Relaxed structures: P63/mmc C(0001) on P4/nmm PrSF(001)

15 cells of C(0001) on 5 of PrSF(001), with [25-70] along [120]; the film is strained by +2.3% and −1.6% in the plane and +0.3% along its normal. The learned potential PET-MAD placed the film on the substrate, for up to three pairs of terminations. DFT then relaxed up to 6 Å on each side of the interface, with the rest of the substrate held and the rest of the film rigid, and the same atoms of each slab alone.

The strained slab of P63/mmc C(0001) alone (C120), relaxed in r2SCAN+rVV10:
120
Lattice="3.9719 7.9439 0 -7.9439 3.9719 0 0 0 24" pbc="T T F"
C 0.726 1.662 7.048
C -1.656 2.192 7.05
C -0.321 2.637 7.05
C -4.04 2.721 7.049
C -2.705 3.166 7.049
C -5.088 3.696 7.048
C -0.069 4.045 7.049
C -7.472 4.226 7.049
C 1.268 4.488 7.049
C -1.116 5.021 7.048
C -4.834 5.105 7.05
C -3.499 5.55 7.049
C 1.52 5.898 7.049
C -5.883 6.079 7.049
C 2.855 6.343 7.049
C -0.862 6.429 7.05
C 0.473 6.873 7.049
C -3.244 6.959 7.049
C -1.909 7.404 7.049
C -5.627 7.487 7.05
C -4.292 7.932 7.048
C 2.062 8.727 7.048
C -4.04 9.342 7.05
C -0.321 9.257 7.049
C -2.705 9.787 7.048
C -6.424 3.252 7.05
C -2.451 4.575 7.05
C 3.11 7.752 7.05
C 0.726 8.281 7.05
C -1.656 8.813 7.05
C -0.49 1.335 10.396
C 0.845 1.778 10.396
C -2.87 1.864 10.398
C -1.538 2.31 10.394
C -3.921 2.837 10.393
C 1.098 3.188 10.391
C -6.304 3.367 10.389
C -1.284 3.719 10.394
C -3.669 4.247 10.395
C 0.049 4.163 10.395
C -2.333 4.692 10.395
C -6.051 4.775 10.396
C -4.719 5.221 10.394
C 0.304 5.572 10.396
C 1.64 6.016 10.398
C -2.077 6.102 10.395
C -0.743 6.547 10.394
C -4.464 6.629 10.397
C -3.129 7.072 10.393
C 1.896 7.425 10.392
C -5.511 7.606 10.394
C 3.229 7.869 10.394
C -0.487 7.956 10.394
C 0.847 8.399 10.392
C -2.874 8.481 10.394
C -1.54 8.926 10.395
C -5.253 9.015 10.391
C -3.92 9.458 10.396
C -1.284 10.335 10.396
C -3.667 10.866 10.395
C 0.783 1.715 13.744
C -1.6 2.245 13.744
C -0.269 2.688 13.744
C -3.983 2.774 13.744
C -2.653 3.217 13.744
C -6.366 3.304 13.744
C -5.036 3.747 13.744
C -0.011 4.098 13.744
C -7.419 4.276 13.744
C 1.319 4.541 13.744
C -2.394 4.628 13.744
C -1.064 5.071 13.744
C -4.777 5.157 13.744
C -3.447 5.6 13.744
C 1.578 5.952 13.744
C -5.83 6.13 13.744
C 2.908 6.395 13.744
C -0.805 6.481 13.744
C 0.525 6.924 13.744
C -3.188 7.011 13.744
C -5.572 7.54 13.744
C -1.858 7.454 13.744
C 3.167 7.805 13.744
C -4.241 7.984 13.744
C 0.783 8.335 13.744
C 2.114 8.778 13.744
C -1.6 8.865 13.744
C -0.269 9.308 13.744
C -3.983 9.394 13.744
C -2.653 9.837 13.744
C -0.614 1.244 17.266
C 0.716 1.687 17.266
C -2.997 1.774 17.266
C -1.667 2.217 17.266
C -4.05 2.746 17.266
C 0.975 3.098 17.266
C -6.433 3.276 17.266
C -1.408 3.627 17.266
C -0.078 4.07 17.266
C -3.791 4.157 17.266
C -2.461 4.6 17.266
C -6.175 4.687 17.266
C -4.844 5.129 17.266
C 0.18 5.481 17.266
C 1.511 5.924 17.266
C -2.203 6.011 17.266
C -4.586 6.54 17.266
C -0.872 6.453 17.266
C -3.256 6.983 17.266
C 1.769 7.334 17.266
C -5.639 7.513 17.266
C 3.1 7.777 17.266
C -0.614 7.864 17.266
C 0.716 8.307 17.266
C -2.997 8.394 17.266
C -1.667 8.836 17.266
C -5.38 8.923 17.266
C -4.05 9.366 17.266
C -1.408 10.247 17.266
C -3.791 10.777 17.266
